Relaxed point defects in K2SnSe2 (P21/c)

Each is one defect in a periodic cell, named by the atoms that it adds and removes. Nearby atoms may have rearranged, and its site needn't be the most stable one. Unless it was free, the lattice is the bulk crystal's, which may come from another functional.

Na in place of one Sn atom (K24NaSe24Sn11, charge -1), relaxed in r2SCAN+rVV10:
60
Lattice="2.1859 8.212 -7.8397 10.5392 -8.212 -0.1267 -8.3533 -8.212 -7.7131" pbc="T T T"
Se 2.276 -7.835 -14.035
Se -1.698 -0.424 -13.955
Se -1.196 -4.623 -13.423
Sn 7.017 -5.48 -12.65
Sn -3.448 -5.381 -12.307
K 2.798 -10.351 -12
K 2.813 -2.148 -11.994
K 3.616 -5.945 -11.711
K -3.942 -1.189 -11.708
K -0.012 1.15 -11.702
K -0.03 -7.087 -11.647
Sn -0.622 -2.902 -11.295
Se -2.882 -3.854 -10.17
Se 7.397 -4.461 -10.148
Se 1.231 -12.551 -9.982
Se 1.262 -4.396 -10.009
Se 1.198 3.684 -9.972
Se 4.136 -8.413 -9.79
Se 4.174 -0.38 -9.648
Se -2.287 -7.803 -9.348
Se -1.335 -0.409 -9.233
Na 6.611 -7.312 -8.97
Sn 5.955 1.245 -8.434
K 1.842 -9.979 -8.1
Sn -4.545 -7.016 -8.136
K 1.605 -1.786 -8.035
K 1.666 6.266 -8.005
K 5.618 -10.841 -7.928
K 5.445 -2.901 -7.946
K 5.451 5.245 -7.889
K -1.156 -13.379 -7.809
K 2.519 -14.453 -7.694
K 2.783 -6.303 -7.714
K -1.11 -5.142 -7.75
K 2.548 1.849 -7.622
K -1.179 2.581 -7.628
Sn 8.783 -1.17 -7.479
Sn -1.606 -9.384 -7.297
Sn -1.59 -1.224 -6.716
Se 6.727 -8.191 -6.268
Se 6.521 -0.327 -6.324
Se 0.212 -7.764 -6.141
Se 3.101 -11.88 -5.749
Se 3.072 -3.707 -5.7
Se 0.37 0.406 -5.702
Se 3.052 4.471 -5.712
Se 7.243 -4.299 -5.578
Se -3.409 -4.426 -5.451
Sn 4.966 -5.22 -4.496
K 4.563 -9.443 -4.036
K 0.655 -2.26 -3.968
K 4.257 -1.018 -4.019
K 8.353 -6.918 -3.867
K 1.542 -6.013 -3.755
K 1.631 2.359 -3.497
Sn 7.731 -2.757 -3.428
Sn -3.046 -3.148 -3.1
Se 5.443 -3.625 -2.371
Se 6.047 -7.786 -1.717
Se 1.944 -0.338 -1.621

Na in place of one Sn atom (K24NaSe24Sn11, charge +1), loosely relaxed in r2SCAN+rVV10:
60
Lattice="2.1859 8.212 -7.8397 10.5392 -8.212 -0.1267 -8.3533 -8.212 -7.7131" pbc="T T T"
Se 2.292 -7.847 -13.992
Se -1.091 -4.09 -13.053
Sn 7.038 -5.392 -12.762
Sn -3.415 -5.373 -12.342
K 2.756 -10.43 -12.003
K 2.711 -2.104 -11.965
K -3.998 -1.278 -11.861
K -0.005 1.357 -11.887
K 3.63 -5.92 -11.694
K 0.038 -7.142 -11.594
Sn -0.923 5.092 -10.737
Sn -0.949 -3.215 -10.645
Se 7.399 -4.605 -10.146
Se 1.224 -12.666 -9.955
Se 4.11 -8.448 -9.877
Se -3.242 -4.031 -9.932
Se 1.177 3.673 -9.941
Se 1.152 -4.362 -9.827
Se -1.037 -0.817 -9.756
Se 4.247 -0.371 -9.694
Se -2.323 -7.66 -9.405
Na 6.611 -7.355 -9.268
Sn 5.984 1.3 -8.542
K 1.81 -10.034 -8.154
Sn -4.586 -7.011 -8.103
K 1.826 -1.787 -7.96
K 1.679 6.277 -7.99
K 5.387 -10.775 -7.882
K 5.579 -2.808 -7.919
K 5.429 5.275 -7.896
K 2.517 -14.467 -7.666
K -1.186 -13.412 -7.704
K 2.577 1.826 -7.707
K 2.909 -6.422 -7.61
K 9.283 -5.5 -7.624
Sn -1.621 -9.337 -7.462
K -1.171 -5.251 -7.511
Sn 8.776 -1.093 -7.489
Sn -1.534 -1.365 -6.898
Se 6.927 -8.126 -6.618
Se 6.568 -0.089 -6.318
Se 0.239 -7.835 -6.182
Se -3.836 -8.634 -6.129
Se 0.32 0.316 -5.923
Se 3.017 -11.829 -5.692
Se 3.13 -3.732 -5.696
Se 3.054 4.37 -5.707
Se 7.268 -4.128 -5.483
Se -3.436 -4.131 -5.415
Sn 5.026 -5.194 -4.476
K 4.625 -9.371 -4.154
K 8.316 -6.932 -3.966
K 0.685 -2.269 -3.975
K 4.385 -1.099 -4.01
K 1.548 -6.029 -3.798
K 1.533 2.228 -3.603
Sn 7.746 -2.773 -3.213
Se 5.422 -3.682 -2.276
Se 6.076 -7.746 -1.772
Se 1.957 -0.346 -1.647

Na in place of one Sn atom (K24NaSe24Sn11, atomic moments summing to 0.6 μB), relaxed in r2SCAN+rVV10:
60
Lattice="2.1859 8.212 -7.8397 10.5392 -8.212 -0.1267 -8.3533 -8.212 -7.7131" pbc="T T T"
Se 2.293 -7.806 -14
Se -1.641 -0.515 -13.883
Se -1.165 -4.463 -13.304
Sn 7.04 -5.447 -12.756
Sn -3.47 -5.389 -12.396
K 2.778 -10.357 -11.997
K 2.799 -2.113 -11.976
K -4.027 -1.227 -11.788
K 3.624 -5.909 -11.695
K -0.011 1.242 -11.747
K -0.023 -7.098 -11.614
Sn -0.839 -2.982 -11.009
Se 7.428 -4.559 -10.188
Se -3.095 -3.988 -10.107
Se 1.231 -12.596 -9.989
Se 1.181 -4.315 -9.972
Se 1.207 3.685 -9.964
Se 4.118 -8.417 -9.821
Se 4.219 -0.354 -9.649
Se -1.251 -0.632 -9.409
Se -2.319 -7.759 -9.328
Na 6.613 -7.355 -9.112
Sn 5.993 1.25 -8.427
K 1.831 -10.005 -8.136
Sn -4.552 -7.049 -8.008
K 5.53 -2.867 -7.954
K 1.709 -1.767 -8
K 1.673 6.298 -8.01
K 5.525 -10.82 -7.927
K 5.449 5.248 -7.912
K -1.166 -13.388 -7.787
K 2.513 -14.436 -7.689
K 2.79 -6.323 -7.7
K -1.126 -5.177 -7.68
K 2.578 1.862 -7.658
K -1.196 2.61 -7.59
Sn 8.817 -1.144 -7.459
Sn -1.589 -9.391 -7.356
Sn -1.542 -1.318 -6.753
Se 6.841 -8.17 -6.433
Se 6.568 -0.275 -6.292
Se 0.225 -7.79 -6.152
Se 0.358 0.379 -5.805
Se 3.08 -11.839 -5.736
Se 3.111 -3.711 -5.719
Se 3.035 4.461 -5.735
Se 7.273 -4.255 -5.559
Se -3.393 -4.32 -5.469
Sn 4.998 -5.222 -4.525
K 4.61 -9.373 -4.124
K 0.694 -2.251 -3.969
K 4.311 -1.04 -4.004
K 8.344 -6.93 -3.9
K 1.566 -6.015 -3.782
K 1.594 2.317 -3.558
Sn 7.735 -2.77 -3.367
Sn -3.064 -3.15 -3.038
Se 5.431 -3.67 -2.364
Se 6.066 -7.793 -1.724
Se 1.97 -0.311 -1.603
